Trigonal CuSiSbS from first principles

CuSiSbS was built from CuSiAsS (R3m; itself a constructed crystal) by replacing As by Sb.

Method
Structure relaxed by r2SCAN in the program VASP. Also run on that structure: RPA@r2SCAN (VASP). Relaxed separately: the hybrid HSE06 (VASP) and PBEsol (VASP).

Computing times, on virtual CPUs of a shared Intel Xeon server
Method | k-points | One run
r2SCAN (VASP) | 8×8×8 | 3.4 min on 1 CPU
PBEsol (VASP) | 8×8×8 | 43 s on 1 CPU
HSE06 (VASP) | 4×4×4 | 7.8 min on 1 CPU
PBE0 (VASP) | 5×5×5 | 2.7 min on 6 CPUs
RPA@r2SCAN (VASP) | n/a | 87 min on 16 CPUs
One run is the wall time to compute the 4-atom cell from scratch, at fixed geometry with those k-points, plus any analysis of its bands, orbitals and charges, which differs between methods. Semilocal runs correct the energies, forces and stresses of HSE06 (VASP) for a coarse k-mesh, and a single run's time leaves them out. The RPA's time for a cell covers about twenty starts of its program, on the primitive cell and several k-meshes, which count as one run.

Spin-orbit coupling is left out of the properties listed below, though the crystal holds Sb. The formation energy's elemental references include the S8 molecule. The RPA's numerical error is about 5 meV per atom in a crystal with a clear gap and 15 in one without, or at times three times that, so it doesn't resolve smaller differences. Optical values are for the mean permittivity over polarisations, from direct transitions, broadened by 0.1 eV or more, and lack excitons, local fields and phonons. They have a k-mesh of their own (16×16×16), which can leave them a few per cent off. The onset of absorption is not the band gap. In tests on known crystals, it was typically 23% too low in PBEsol and 8% too low in r2SCAN. The HSE06 k-mesh is coarse, which can put its gap about 0.05 eV off.

Properties
Property | r2SCAN | HSE06 | PBEsol | RPA@r2SCAN
Band gap (eV) | 0.45 | 1.07 | 0.16 | n/a
Formation energy (eV/atom) | −0.213 | −0.247 | −0.159 | −0.274
Volume per atom (Å³) | 21.88 | 22.14 | 21.37 | n/a
Onset of strong absorption (10 per μm), in eV | 1.81 | n/a | 1.57 | n/a
Reflectance at 589 nm (%) | 36.1 | n/a | 40.4 | n/a
Refractive index at 589 nm | 3.85 | n/a | 4.21 | n/a

In r2SCAN the gap is indirect; the valence edge is mainly Cu d and S p. The hybrid PBE0 in the program VASP disagrees on the onset of strong absorption (10 per μm), giving 2.87 eV.

Stability
At 0 K, PBEsol finds no imaginary vibration at the zone centre.

Structure
Trigonal, R3m (No. 160, hexagonal axes), with a = 3.961 Å, c = 19.318 Å
Si 3a (0, 0, 0.5222)
S 3a (0, 0, 0.6321)
Cu 3a (0, 0, 0.9927)
Sb 3a (0, 0, 0.1271)

Cu has 3 S at 2.35 and 1 Sb at 2.60 Å; Si has 1 S at 2.12 and 3 Sb at 2.58 Å.